Relaxed structures from a DFT study of these cases:
- the reaction Ru(dmbd)(CO)3 → Ru(dmbd)(CO)2* + CO (Ru(dmbd)(CO)3 = tricarbonyl(2,3-dimethylbutadiene)ruthenium) on β-Si3N4(0001) with 6.0 OH and 6.0 NH per nm²
- the reaction O-H* + Ru(dmbd)(CO)3 → O-Ru(CO)3(dmbd·H)* (Ru(dmbd)(CO)3 = tricarbonyl(2,3-dimethylbutadiene)ruthenium) on β-Si3N4(0001) with 6.0 OH and 6.0 NH per nm²
- tricarbonyl(2,3-dimethylbutadiene)ruthenium adsorbed on β-Si3N4(0001) with 6.0 OH and 6.0 NH per nm²

They can include metastable forms and reference structures, such as a clean host or a free molecule. Learned potentials proposed many of the starting structures, and made any amorphous part.

A slab (C9H46N60O12RuSi45), relaxed in r2SCAN+rVV10 with the first 60 atoms held:
173
Lattice="13.1581 0 0 -6.5791 11.3953 0 0 0 30" pbc="T T F"
H 10.907 0.976 6
H 6.859 1.361 6
H 1.971 1.461 6
H 4.328 4.775 6
H 0.28 5.159 6
H 8.55 5.26 6
H -2.251 8.573 6
H 6.859 8.958 6
H 1.971 9.058 6
H 4.546 1.866 6.36
H -0.657 2.727 6.36
H 9.268 3.005 6.359
H -2.033 5.664 6.36
H 5.922 6.525 6.36
H 2.69 6.803 6.359
H 4.546 9.463 6.36
H -0.657 10.323 6.36
H -3.89 10.602 6.359
N 8.772 0 7.197
Si 10.487 0.212 7.197
Si 7.731 1.378 7.197
Si 1.52 2.207 7.197
N -0.203 2.392 7.197
N 4.609 2.426 7.197
N 8.752 2.779 7.197
N 2.193 3.798 7.197
Si 3.908 4.011 7.197
Si 1.152 5.177 7.197
Si 8.099 6.006 7.197
N -1.97 6.225 7.197
N 6.376 6.19 7.197
N 2.173 6.577 7.197
N -4.386 7.597 7.197
Si -2.672 7.809 7.197
Si 7.731 8.975 7.197
Si 1.52 9.804 7.197
N -0.203 9.989 7.197
N 4.609 10.023 7.197
N -4.406 10.375 7.197
N 4.386 0 8.649
N 10.985 1.02 8.649
N 1.97 1.372 8.649
N 6.782 1.406 8.649
Si 5.059 1.591 8.649
Si -1.152 2.42 8.649
Si 9.251 3.586 8.649
N -2.193 3.798 8.649
N 4.406 4.818 8.649
N 0.203 5.205 8.649
N 8.549 5.171 8.649
Si -1.52 5.39 8.649
Si 5.427 6.218 8.649
Si 2.672 7.384 8.649
N 4.386 7.597 8.649
N -2.173 8.617 8.649
N 1.97 8.969 8.649
N 6.782 9.003 8.649
Si 5.059 9.188 8.649
Si -1.152 10.017 8.649
Si -3.908 11.183 8.649
N 8.772 0 10.115
Si 10.491 0.2 10.098
Si 7.739 1.39 10.098
Si 1.504 2.209 10.098
N -0.221 2.396 10.099
N 4.614 2.409 10.099
N 8.764 2.792 10.1
N 2.193 3.798 10.122
Si 3.913 3.997 10.098
Si 1.161 5.189 10.098
Si 8.083 6.008 10.098
N -1.967 6.206 10.1
N 6.357 6.197 10.1
N 2.186 6.59 10.099
N -4.386 7.597 10.121
Si -2.665 7.795 10.098
Si 7.74 8.988 10.098
Si 1.506 9.806 10.098
N -0.22 9.993 10.101
N 4.614 10.007 10.101
N -4.391 10.387 10.1
N 10.992 0.997 11.549
N 1.947 1.376 11.546
N 6.798 1.425 11.549
N 4.413 4.796 11.547
N 0.218 5.222 11.547
N 1.946 8.974 11.549
Si 5.079 1.589 11.564
Si -1.163 2.404 11.564
Si 9.242 3.604 11.565
N 8.52 5.175 11.55
Si -1.501 5.382 11.563
Si 5.411 6.206 11.563
Si 2.663 7.402 11.565
N -2.162 8.59 11.551
N 6.8 9.026 11.55
Si 5.078 9.187 11.565
Si -1.162 10 11.565
Si -3.91 11.202 11.562
N 4.39 -0.001 11.664
N 10.962 3.796 11.664
N 4.385 7.6 11.665
Si 10.469 0.226 13.016
Si 7.728 1.358 13.015
Si 1.538 2.215 13.014
N -0.161 2.413 12.959
N 4.569 2.452 12.959
N 8.749 2.738 12.975
Si 3.891 4.023 13.016
Si 1.149 5.156 13.016
Si 8.114 6.017 13.016
N -2.015 6.24 12.969
N 6.411 6.222 12.969
N 2.17 6.53 12.96
Si -2.689 7.817 13.016
Si 7.732 8.957 13.016
Si 1.54 9.813 13.016
N -0.166 10.006 12.975
N 4.575 10.047 12.975
N -4.396 10.329 12.969
N 8.772 0.001 13.122
N -4.386 7.597 13.147
N 2.193 3.798 13.162
H 9.521 2.64 13.635
H -2.481 5.618 13.63
H 6.105 6.936 13.63
H 4.105 9.428 13.636
H -3.623 10.235 13.628
H -0.467 10.723 13.635
H 4.156 1.835 13.657
H -0.489 3.077 13.658
H 2.908 6.485 13.66
H 1.871 0.421 14.215
H 8.451 4.233 14.233
H 5.277 5.205 14.224
H -0.567 5.766 14.225
H -1.314 9.001 14.236
H 6.019 9.556 14.235
O 10.881 1.091 14.337
O 6.772 1.283 14.336
O 2.056 1.37 14.312
O 4.361 4.892 14.315
O 0.161 5.128 14.315
O 8.633 5.184 14.321
O -2.228 8.684 14.321
O 6.752 8.924 14.321
O 2.085 9.028 14.338
H 11.806 1.365 14.385
H 6.068 1.944 14.376
H 1.857 8.091 14.396
O 4.385 2.292 16.134
O -0.174 2.58 16.134
O 2.362 6.509 16.156
C 3.532 2.862 16.649
C 0.743 3.041 16.65
C 2.299 5.484 16.666
Ru 2.193 3.826 17.608
H 4.646 4.249 19.089
H -0.186 4.558 19.089
C 3.577 4.354 19.239
C 0.888 4.526 19.238
H 4.581 1.894 19.444
H -0.421 2.212 19.442
H 3.065 0.999 19.591
H 0.969 1.132 19.593
C 2.865 3.16 19.609
C 1.442 3.251 19.608
H 3.282 5.313 19.648
H 1.302 5.439 19.649
C 3.599 1.89 19.917
C 0.552 2.084 19.916
H 3.757 1.81 20.997
H 0.383 2.027 20.996

A slab (C9H46N60O12RuSi45), relaxed in r2SCAN+rVV10 with the first 60 atoms held:
173
Lattice="13.1581 0 0 -6.5791 11.3953 0 0 0 30" pbc="T T F"
H 10.907 0.976 6
H 6.859 1.361 6
H 1.971 1.461 6
H 4.328 4.775 6
H 0.28 5.159 6
H 8.55 5.26 6
H -2.251 8.573 6
H 6.859 8.958 6
H 1.971 9.058 6
H 4.546 1.866 6.36
H -0.657 2.727 6.36
H 9.268 3.005 6.359
H -2.033 5.664 6.36
H 5.922 6.525 6.36
H 2.69 6.803 6.359
H 4.546 9.463 6.36
H -0.657 10.323 6.36
H -3.89 10.602 6.359
N 8.772 0 7.197
Si 10.487 0.212 7.197
Si 7.731 1.378 7.197
Si 1.52 2.207 7.197
N -0.203 2.392 7.197
N 4.609 2.426 7.197
N 8.752 2.779 7.197
N 2.193 3.798 7.197
Si 3.908 4.011 7.197
Si 1.152 5.177 7.197
Si 8.099 6.006 7.197
N -1.97 6.225 7.197
N 6.376 6.19 7.197
N 2.173 6.577 7.197
N -4.386 7.597 7.197
Si -2.672 7.809 7.197
Si 7.731 8.975 7.197
Si 1.52 9.804 7.197
N -0.203 9.989 7.197
N 4.609 10.023 7.197
N -4.406 10.375 7.197
N 4.386 0 8.649
N 10.985 1.02 8.649
N 1.97 1.372 8.649
N 6.782 1.406 8.649
Si 5.059 1.591 8.649
Si -1.152 2.42 8.649
Si 9.251 3.586 8.649
N -2.193 3.798 8.649
N 4.406 4.818 8.649
N 0.203 5.205 8.649
N 8.549 5.171 8.649
Si -1.52 5.39 8.649
Si 5.427 6.218 8.649
Si 2.672 7.384 8.649
N 4.386 7.597 8.649
N -2.173 8.617 8.649
N 1.97 8.969 8.649
N 6.782 9.003 8.649
Si 5.059 9.188 8.649
Si -1.152 10.017 8.649
Si -3.908 11.183 8.649
N 8.77 -0.001 10.115
Si 10.489 0.199 10.098
Si 7.738 1.39 10.098
Si 1.505 2.21 10.097
N -0.221 2.394 10.1
N 4.613 2.409 10.1
N 8.764 2.791 10.099
N 2.193 3.8 10.119
Si 3.913 3.997 10.099
Si 1.162 5.19 10.099
Si 8.084 6.008 10.098
N -1.966 6.205 10.1
N 6.358 6.197 10.1
N 2.189 6.59 10.101
N -4.385 7.597 10.121
Si -2.664 7.794 10.097
Si 7.741 8.988 10.097
Si 1.503 9.806 10.098
N -0.222 9.994 10.101
N 4.615 10.007 10.102
N -4.393 10.388 10.101
N 10.985 0.997 11.549
N 1.951 1.38 11.546
N 6.797 1.431 11.549
N 0.222 5.23 11.55
N 8.522 5.173 11.549
N -2.161 8.589 11.547
N 1.939 8.973 11.55
N 6.802 9.024 11.549
Si 5.077 1.589 11.566
Si -1.162 2.398 11.567
Si 9.247 3.602 11.561
N 4.418 4.794 11.55
Si -1.498 5.378 11.561
Si 5.413 6.206 11.563
Si 2.665 7.405 11.565
Si 5.081 9.19 11.569
Si -1.166 10.004 11.565
Si -3.914 11.204 11.564
N 4.385 0 11.662
N 10.966 3.793 11.659
N 4.387 7.602 11.668
Si 10.464 0.227 13.016
Si 7.73 1.363 13.015
Si 1.539 2.224 13.011
N -0.157 2.405 12.954
N 4.57 2.444 12.973
N 8.757 2.739 12.97
Si 3.894 4.02 13.019
Si 1.15 5.157 13.02
Si 8.114 6.013 13.013
N -2.017 6.231 12.964
N 6.412 6.219 12.969
N 2.181 6.532 12.97
Si -2.683 7.81 13.009
Si 7.737 8.954 13.012
Si 1.532 9.818 13.015
N -0.173 10.019 12.975
N 4.58 10.054 12.978
N -4.401 10.331 12.973
N 8.767 0.001 13.123
N 2.197 3.804 13.145
N -4.382 7.593 13.15
H 4.117 1.822 13.644
H 9.526 2.649 13.634
H -2.478 5.609 13.628
H 2.951 6.438 13.632
H 6.109 6.938 13.625
H 4.123 9.433 13.645
H -3.629 10.246 13.636
H -0.48 10.731 13.64
H -0.52 3.008 13.687
H 1.883 0.45 14.231
H 5.272 5.203 14.236
H -0.557 5.767 14.24
H 1.875 8.038 14.238
H -1.315 9.027 14.209
O 10.852 1.101 14.339
O 6.772 1.318 14.331
O 2.071 1.399 14.314
H 6.027 1.935 14.286
H 8.444 4.238 14.251
O 4.356 4.892 14.32
O 0.173 5.133 14.326
O 8.629 5.189 14.327
O -2.214 8.667 14.31
O 6.752 8.887 14.313
O 2.06 8.988 14.318
H 6.058 9.565 14.287
H 11.787 1.154 14.561
O -2.217 11.255 15.66
O 6.482 11.357 16.01
H -3.556 7.196 16.199
H 7.536 7.339 16.32
C -3.01 10.905 16.416
C -5.772 10.993 16.626
H -2.015 7.724 16.878
C -3.009 7.355 17.126
H 6.161 8.034 17.184
C 7.126 7.542 17.307
H -2.893 6.384 17.619
Ru -4.325 10.411 17.71
H 6.947 6.584 17.806
C -3.702 8.292 18.066
C 8.038 8.374 18.157
H -1.889 9.229 18.743
C 2.41 0.566 18.817
C -2.957 9.178 18.92
C 7.515 9.325 19.1
H 6.445 9.497 19.067
O 2.497 1.461 19.524
H -3.236 9.288 19.961
H -5.218 9.391 20.094

A slab (C9H46N60O12RuSi45), relaxed in r2SCAN+rVV10 with the first 60 atoms held:
173
Lattice="13.1581 0 0 -6.5791 11.3953 0 0 0 30" pbc="T T F"
H 10.907 0.976 6
H 6.859 1.361 6
H 1.971 1.461 6
H 4.328 4.775 6
H 0.28 5.159 6
H 8.55 5.26 6
H -2.251 8.573 6
H 6.859 8.958 6
H 1.971 9.058 6
H 4.546 1.866 6.36
H -0.657 2.727 6.36
H 9.268 3.005 6.359
H -2.033 5.664 6.36
H 5.922 6.525 6.36
H 2.69 6.803 6.359
H 4.546 9.463 6.36
H -0.657 10.323 6.36
H -3.89 10.602 6.359
N 8.772 0 7.197
Si 10.487 0.212 7.197
Si 7.731 1.378 7.197
Si 1.52 2.207 7.197
N -0.203 2.392 7.197
N 4.609 2.426 7.197
N 8.752 2.779 7.197
N 2.193 3.798 7.197
Si 3.908 4.011 7.197
Si 1.152 5.177 7.197
Si 8.099 6.006 7.197
N -1.97 6.225 7.197
N 6.376 6.19 7.197
N 2.173 6.577 7.197
N -4.386 7.597 7.197
Si -2.672 7.809 7.197
Si 7.731 8.975 7.197
Si 1.52 9.804 7.197
N -0.203 9.989 7.197
N 4.609 10.023 7.197
N -4.406 10.375 7.197
N 4.386 0 8.649
N 10.985 1.02 8.649
N 1.97 1.372 8.649
N 6.782 1.406 8.649
Si 5.059 1.591 8.649
Si -1.152 2.42 8.649
Si 9.251 3.586 8.649
N -2.193 3.798 8.649
N 4.406 4.818 8.649
N 0.203 5.205 8.649
N 8.549 5.171 8.649
Si -1.52 5.39 8.649
Si 5.427 6.218 8.649
Si 2.672 7.384 8.649
N 4.386 7.597 8.649
N -2.173 8.617 8.649
N 1.97 8.969 8.649
N 6.782 9.003 8.649
Si 5.059 9.188 8.649
Si -1.152 10.017 8.649
Si -3.908 11.183 8.649
N 8.77 -0.001 10.114
Si 10.489 0.199 10.098
Si 7.738 1.39 10.098
Si 1.505 2.21 10.097
N -0.221 2.393 10.1
N 4.614 2.409 10.1
N 8.764 2.791 10.099
N 2.193 3.799 10.118
Si 3.913 3.997 10.099
Si 1.162 5.19 10.098
Si 8.084 6.008 10.098
N -1.967 6.205 10.1
N 6.358 6.198 10.1
N 2.189 6.59 10.101
N -4.386 7.597 10.121
Si -2.664 7.794 10.097
Si 7.741 8.988 10.097
Si 1.504 9.806 10.098
N -0.222 9.994 10.101
N 4.615 10.007 10.102
N -4.392 10.388 10.101
N 10.984 0.998 11.548
N 1.952 1.38 11.545
N 6.797 1.43 11.548
N 4.417 4.795 11.55
N 0.221 5.227 11.548
N 8.523 5.173 11.549
N -2.161 8.589 11.548
N 1.941 8.973 11.549
N 6.802 9.024 11.55
Si 5.077 1.589 11.566
Si -1.162 2.398 11.567
Si 9.246 3.602 11.562
Si -1.498 5.377 11.56
Si 5.413 6.207 11.563
Si 2.664 7.404 11.566
Si 5.081 9.191 11.569
Si -1.165 10.003 11.565
Si -3.913 11.204 11.564
N 4.386 0 11.662
N 10.966 3.793 11.66
N 4.386 7.602 11.67
Si 10.464 0.229 13.016
Si 7.729 1.363 13.014
Si 1.54 2.223 13.011
N -0.155 2.402 12.952
N 4.573 2.446 12.972
N 8.754 2.739 12.97
Si 3.894 4.021 13.019
Si 1.148 5.155 13.019
Si 8.116 6.013 13.013
N -2.01 6.233 12.965
N 6.413 6.219 12.968
N 2.171 6.535 12.97
Si -2.682 7.809 13.01
Si 7.738 8.953 13.012
Si 1.533 9.817 13.014
N -0.173 10.014 12.976
N 4.582 10.056 12.979
N -4.399 10.331 12.973
N 8.766 0.001 13.121
N 2.197 3.804 13.144
N -4.381 7.592 13.149
H 4.121 1.825 13.644
H 9.522 2.651 13.636
H -2.47 5.611 13.629
H 2.941 6.442 13.633
H 6.11 6.936 13.626
H 4.124 9.435 13.646
H -3.627 10.246 13.635
H -0.48 10.725 13.642
H -0.523 2.994 13.692
H 1.884 0.45 14.229
H 5.272 5.202 14.239
H -0.553 5.765 14.247
H 1.872 8.041 14.244
H -1.316 9.021 14.218
O 10.846 1.105 14.338
O 6.771 1.315 14.331
O 2.073 1.399 14.313
H 6.029 1.935 14.289
H 8.442 4.24 14.255
O 4.355 4.894 14.321
O 0.175 5.128 14.328
O 8.63 5.19 14.329
O -2.215 8.663 14.315
O 6.754 8.89 14.314
O 2.063 8.99 14.319
H 6.058 9.565 14.283
H 11.776 1.137 14.584
O -2.23 11.254 15.666
O 6.46 11.39 15.998
H -3.635 7.232 16.231
H 7.455 7.404 16.359
C -3.032 10.923 16.42
C -5.796 11.036 16.622
H -2.084 7.734 16.908
C -3.086 7.386 17.157
H 6.094 8.117 17.228
C 7.054 7.615 17.348
H -2.989 6.415 17.656
Ru -4.356 10.46 17.718
H 6.867 6.66 17.851
C -3.761 8.34 18.092
C 7.979 8.44 18.189
C 2.394 0.63 18.803
H -1.934 9.257 18.756
C -3.002 9.222 18.937
C 7.474 9.408 19.124
H 6.406 9.594 19.093
O 2.488 1.535 19.496
H -3.276 9.344 19.978
H -5.254 9.478 20.116

A slab (C9H46N60O12RuSi45), relaxed in r2SCAN+rVV10 with the first 60 atoms held:
173
Lattice="13.1581 0 0 -6.5791 11.3953 0 0 0 30" pbc="T T F"
H 10.907 0.976 6
H 6.859 1.361 6
H 1.971 1.461 6
H 4.328 4.775 6
H 0.28 5.159 6
H 8.55 5.26 6
H -2.251 8.573 6
H 6.859 8.958 6
H 1.971 9.058 6
H 4.546 1.866 6.36
H -0.657 2.727 6.36
H 9.268 3.005 6.359
H -2.033 5.664 6.36
H 5.922 6.525 6.36
H 2.69 6.803 6.359
H 4.546 9.463 6.36
H -0.657 10.323 6.36
H -3.89 10.602 6.359
N 8.772 0 7.197
Si 10.487 0.212 7.197
Si 7.731 1.378 7.197
Si 1.52 2.207 7.197
N -0.203 2.392 7.197
N 4.609 2.426 7.197
N 8.752 2.779 7.197
N 2.193 3.798 7.197
Si 3.908 4.011 7.197
Si 1.152 5.177 7.197
Si 8.099 6.006 7.197
N -1.97 6.225 7.197
N 6.376 6.19 7.197
N 2.173 6.577 7.197
N -4.386 7.597 7.197
Si -2.672 7.809 7.197
Si 7.731 8.975 7.197
Si 1.52 9.804 7.197
N -0.203 9.989 7.197
N 4.609 10.023 7.197
N -4.406 10.375 7.197
N 4.386 0 8.649
N 10.985 1.02 8.649
N 1.97 1.372 8.649
N 6.782 1.406 8.649
Si 5.059 1.591 8.649
Si -1.152 2.42 8.649
Si 9.251 3.586 8.649
N -2.193 3.798 8.649
N 4.406 4.818 8.649
N 0.203 5.205 8.649
N 8.549 5.171 8.649
Si -1.52 5.39 8.649
Si 5.427 6.218 8.649
Si 2.672 7.384 8.649
N 4.386 7.597 8.649
N -2.173 8.617 8.649
N 1.97 8.969 8.649
N 6.782 9.003 8.649
Si 5.059 9.188 8.649
Si -1.152 10.017 8.649
Si -3.908 11.183 8.649
N 8.773 -0.001 10.121
Si 10.494 0.197 10.096
Si 7.741 1.39 10.098
Si 1.505 2.209 10.097
N -0.221 2.398 10.1
N 4.616 2.41 10.103
N 8.766 2.79 10.101
N 2.191 3.798 10.115
Si 3.911 3.998 10.098
Si 1.16 5.188 10.098
Si 8.083 6.01 10.095
N -1.965 6.208 10.1
N 6.357 6.194 10.1
N 2.185 6.589 10.1
N -4.386 7.599 10.118
Si -2.666 7.796 10.099
Si 7.74 8.989 10.099
Si 1.505 9.806 10.098
N -0.22 9.996 10.1
N 4.613 10.003 10.101
N -4.391 10.389 10.1
N 10.998 0.995 11.546
N 1.941 1.375 11.548
N 4.405 4.798 11.549
N 0.218 5.225 11.549
N 8.53 5.179 11.54
N -2.163 8.596 11.548
N 1.944 8.972 11.55
N 6.799 9.028 11.55
N 6.803 1.424 11.551
Si 5.082 1.594 11.57
Si -1.164 2.408 11.562
Si 9.244 3.608 11.563
Si -1.502 5.39 11.567
Si 5.417 6.198 11.568
Si 2.665 7.4 11.565
Si 5.08 9.178 11.563
Si -1.165 10.005 11.563
Si -3.912 11.202 11.565
N 4.388 0.005 11.668
N -2.194 3.799 11.666
N 4.386 7.593 11.665
Si 10.473 0.217 13.006
Si 7.734 1.355 13.015
Si 1.538 2.218 13.013
N -0.17 2.417 12.973
N 4.585 2.461 12.975
N 8.753 2.735 12.972
Si 3.887 4.024 13.016
Si 1.148 5.157 13.015
Si 8.122 6.024 13.003
N 6.425 6.202 12.954
N -2.004 6.251 12.968
N 2.17 6.537 12.975
Si -2.684 7.822 13.018
Si 7.729 8.956 13.019
Si 1.538 9.813 13.015
N -0.164 10.018 12.968
N 4.567 10.037 12.968
N -4.402 10.333 12.971
N 2.189 3.798 13.121
N -4.382 7.604 13.143
N 2.199 11.393 13.145
H 9.522 2.651 13.636
H -0.462 3.147 13.624
H 2.939 6.446 13.638
H 4.102 9.416 13.63
H -3.631 10.237 13.631
H -0.473 10.726 13.633
H 4.155 1.84 13.659
H -2.434 5.637 13.66
H 6.068 6.817 13.682
H 1.876 0.441 14.243
H 11.857 1.429 14.177
H 8.452 4.245 14.215
H 6.025 9.562 14.246
O 10.95 1.091 14.303
O 6.771 1.282 14.333
O 2.059 1.391 14.32
O 4.277 4.895 14.341
O 0.194 5.077 14.336
O 8.662 5.19 14.295
H 1.87 8.039 14.252
O -2.232 8.697 14.321
O 6.754 8.927 14.327
H -1.312 8.995 14.255
O 2.059 8.989 14.326
H 6.112 1.989 14.368
H -0.523 5.724 14.369
H 5.218 4.974 14.533
O 6.612 3.816 15.983
H 9.362 0.665 16.309
O -2.215 5.331 16.269
H 11.262 1.42 16.608
C 7.511 3.819 16.706
H 7.703 0.608 16.906
C 10.15 4.781 16.89
C 8.75 0.564 17.204
H -0.909 2.573 17.526
C 11.534 1.753 17.607
H 2.353 10.965 17.624
Ru 8.916 3.805 17.981
H 12.046 0.927 18.11
C 9.049 1.605 18.242
C 10.35 2.162 18.427
H 7 1.824 18.858
C 8.013 2.134 19.09
C 8.271 5.229 19.088
C 10.469 3.19 19.423
H -1.744 3.719 19.455
O 7.902 6.051 19.792
H 8.198 2.273 20.148
H 9.995 3.072 20.389

A slab (C9H46N60O12RuSi45), relaxed in r2SCAN+rVV10 with the first 60 atoms held:
173
Lattice="13.1581 0 0 -6.5791 11.3953 0 0 0 30" pbc="T T F"
H 10.907 0.976 6
H 6.859 1.361 6
H 1.971 1.461 6
H 4.328 4.775 6
H 0.28 5.159 6
H 8.55 5.26 6
H -2.251 8.573 6
H 6.859 8.958 6
H 1.971 9.058 6
H 4.546 1.866 6.36
H -0.657 2.727 6.36
H 9.268 3.005 6.359
H -2.033 5.664 6.36
H 5.922 6.525 6.36
H 2.69 6.803 6.359
H 4.546 9.463 6.36
H -0.657 10.323 6.36
H -3.89 10.602 6.359
N 8.772 0 7.197
Si 10.487 0.212 7.197
Si 7.731 1.378 7.197
Si 1.52 2.207 7.197
N -0.203 2.392 7.197
N 4.609 2.426 7.197
N 8.752 2.779 7.197
N 2.193 3.798 7.197
Si 3.908 4.011 7.197
Si 1.152 5.177 7.197
Si 8.099 6.006 7.197
N -1.97 6.225 7.197
N 6.376 6.19 7.197
N 2.173 6.577 7.197
N -4.386 7.597 7.197
Si -2.672 7.809 7.197
Si 7.731 8.975 7.197
Si 1.52 9.804 7.197
N -0.203 9.989 7.197
N 4.609 10.023 7.197
N -4.406 10.375 7.197
N 4.386 0 8.649
N 10.985 1.02 8.649
N 1.97 1.372 8.649
N 6.782 1.406 8.649
Si 5.059 1.591 8.649
Si -1.152 2.42 8.649
Si 9.251 3.586 8.649
N -2.193 3.798 8.649
N 4.406 4.818 8.649
N 0.203 5.205 8.649
N 8.549 5.171 8.649
Si -1.52 5.39 8.649
Si 5.427 6.218 8.649
Si 2.672 7.384 8.649
N 4.386 7.597 8.649
N -2.173 8.617 8.649
N 1.97 8.969 8.649
N 6.782 9.003 8.649
Si 5.059 9.188 8.649
Si -1.152 10.017 8.649
Si -3.908 11.183 8.649
N 8.771 -0.001 10.121
Si 10.492 0.197 10.098
Si 7.738 1.39 10.1
Si 1.505 2.209 10.1
N -0.22 2.397 10.098
N 4.615 2.408 10.102
N 8.763 2.791 10.098
N 2.193 3.799 10.12
Si 3.914 3.996 10.1
Si 1.162 5.189 10.098
Si 8.083 6.009 10.098
N -1.966 6.208 10.097
N 6.357 6.196 10.101
N 2.188 6.589 10.1
N -4.386 7.598 10.12
Si -2.665 7.796 10.098
Si 7.741 8.989 10.099
Si 1.503 9.806 10.098
N -0.222 9.994 10.101
N 4.614 10.004 10.101
N -4.393 10.39 10.101
N 10.996 0.992 11.548
N 0.221 5.233 11.549
N 8.518 5.175 11.549
N 1.939 8.972 11.549
N 1.938 1.378 11.554
N 6.801 1.429 11.555
Si 5.078 1.587 11.568
Si -1.169 2.406 11.556
Si 9.244 3.608 11.557
N 10.963 3.798 11.647
N 4.416 4.79 11.553
Si -1.501 5.382 11.557
Si 5.415 6.201 11.566
Si 2.668 7.404 11.562
N -2.158 8.587 11.551
N 6.804 9.026 11.553
Si 5.084 9.184 11.565
Si -1.167 10.003 11.564
Si -3.915 11.205 11.566
N 4.385 0 11.656
N 4.389 7.597 11.663
Si 10.473 0.221 13.017
Si 7.74 1.365 13.018
Si 1.521 2.223 13.019
N -0.179 2.433 12.961
N 4.564 2.438 12.975
N 8.771 2.733 12.962
Si 3.888 4.013 13.02
Si 1.151 5.163 13.017
Si 8.115 6.015 13.019
N -2.021 6.226 12.963
N 6.412 6.218 12.972
N 2.187 6.533 12.971
Si -2.685 7.806 13.014
Si 7.739 8.958 13.021
Si 1.534 9.817 13.015
N -0.17 10.025 12.974
N 4.572 10.041 12.971
N -4.394 10.332 12.972
N 8.776 -0.001 13.148
N 2.188 3.802 13.144
N -4.383 7.595 13.146
H 9.54 2.647 13.626
H -0.489 3.142 13.626
H -2.492 5.606 13.622
H 2.966 6.422 13.621
H 6.106 6.929 13.637
H 4.109 9.419 13.634
H -3.628 10.269 13.643
H -0.485 10.734 13.638
H 4.13 1.812 13.654
H 8.448 4.23 14.241
H -0.572 5.764 14.223
H 1.896 8.01 14.185
H -1.296 9.007 14.2
H 1.852 0.453 14.271
O 10.929 1.088 14.322
O 6.793 1.342 14.343
O 1.998 1.408 14.341
H 11.846 1.399 14.254
H 6.033 1.94 14.283
O 4.342 4.887 14.322
O 0.167 5.14 14.319
H 5.261 5.192 14.254
O 8.641 5.178 14.317
O -2.192 8.646 14.319
O 6.759 8.922 14.326
O 2.056 8.964 14.307
H 6.036 9.565 14.255
O 4.344 0.088 15.234
C -2.407 10.962 16.25
H 0.672 9.512 16.355
O -4.097 7.689 16.656
H 0.583 11.249 16.674
H -0.144 7.65 16.824
C -3.529 8.583 17.088
C 0.692 10.268 17.138
H 1.687 10.233 17.592
C -0.377 7.508 17.879
Ru -2.538 10.02 17.882
H -1.132 6.727 17.961
C -0.345 10.056 18.199
H 0.529 7.142 18.373
H 5.905 0.762 18.5
C -0.846 8.766 18.547
C -3.993 10.931 18.742
C -0.94 11.175 18.873
O 1.748 0.104 19.275
C -1.879 8.737 19.549
H -2.361 7.78 19.713
H -1.118 11.139 19.941
H -1.789 9.343 20.442
